Relaxed crystal structures

Cs2CuO2 (Ibam), relaxed in r2SCAN:
{"group": "Ibam", "cell": {"a": 6.867, "b": 11.812, "c": 5.674}, "sites": [["Cs", "8j", 0.1849, 0.3482, 0], ["Cu", "4a", 0, 0, 0.25], ["O", "8j", 0.0922, 0.1035, 0]]}

CaCuPt2O6 (Cmmm), relaxed in r2SCAN:
{"group": "Cmmm", "cell": {"a": 7.163, "b": 10.11, "c": 3.19}, "sites": [["Cu", "2a", 0, 0, 0], ["Ca", "2b", 0.5, 0, 0], ["Pt", "4f", 0.25, 0.25, 0.5], ["O", "8p", 0.1988, 0.1292, 0], ["O", "4j", 0, 0.3384, 0.5]]}

BaCuSi2O6 (P4/mmm), relaxed in r2SCAN:
{"group": "P4/mmm", "cell": {"a": 7.093, "c": 5.649}, "sites": [["Ba", "2e", 0, 0.5, 0.5], ["Cu", "2g", 0, 0, 0.2465], ["Si", "4j", 0.2735, 0.2735, 0], ["O", "4n", 0.2348, 0.5, 0], ["O", "8r", 0.1928, 0.1928, 0.2456]]}

BaCuGe2O6 (P-4), relaxed in r2SCAN:
{"group": "P-4", "cell": {"a": 7.305, "c": 5.892}, "sites": [["Ba", "2g", 0, 0.5, 0.475], ["Cu", "2e", 0, 0, 0.254], ["Ge", "4h", 0.2473, 0.2845, -0.0044], ["O", "4h", 0.2193, 0.5223, 0.0298], ["O", "4h", 0.1593, 0.2092, 0.2515], ["O", "4h", 0.1557, 0.2185, 0.7379]]}

RaCuSi2O6 (P4/mmm), relaxed in r2SCAN:
{"group": "P4/mmm", "cell": {"a": 7.128, "c": 5.74}, "sites": [["Ra", "2e", 0, 0.5, 0.5], ["Cu", "2g", 0, 0, 0.2406], ["Si", "4j", 0.274, 0.274, 0], ["O", "4n", 0.2365, 0.5, 0], ["O", "8r", 0.1923, 0.1923, 0.2405]]}

SrCuPt2O6 (Cmmm), relaxed in r2SCAN:
{"group": "Cmmm", "cell": {"a": 7.306, "b": 10.31, "c": 3.204}, "sites": [["Cu", "2a", 0, 0, 0], ["Sr", "2b", 0.5, 0, 0], ["Pt", "4f", 0.25, 0.25, 0.5], ["O", "8p", 0.1956, 0.131, 0], ["O", "4j", 0, 0.3275, 0.5]]}
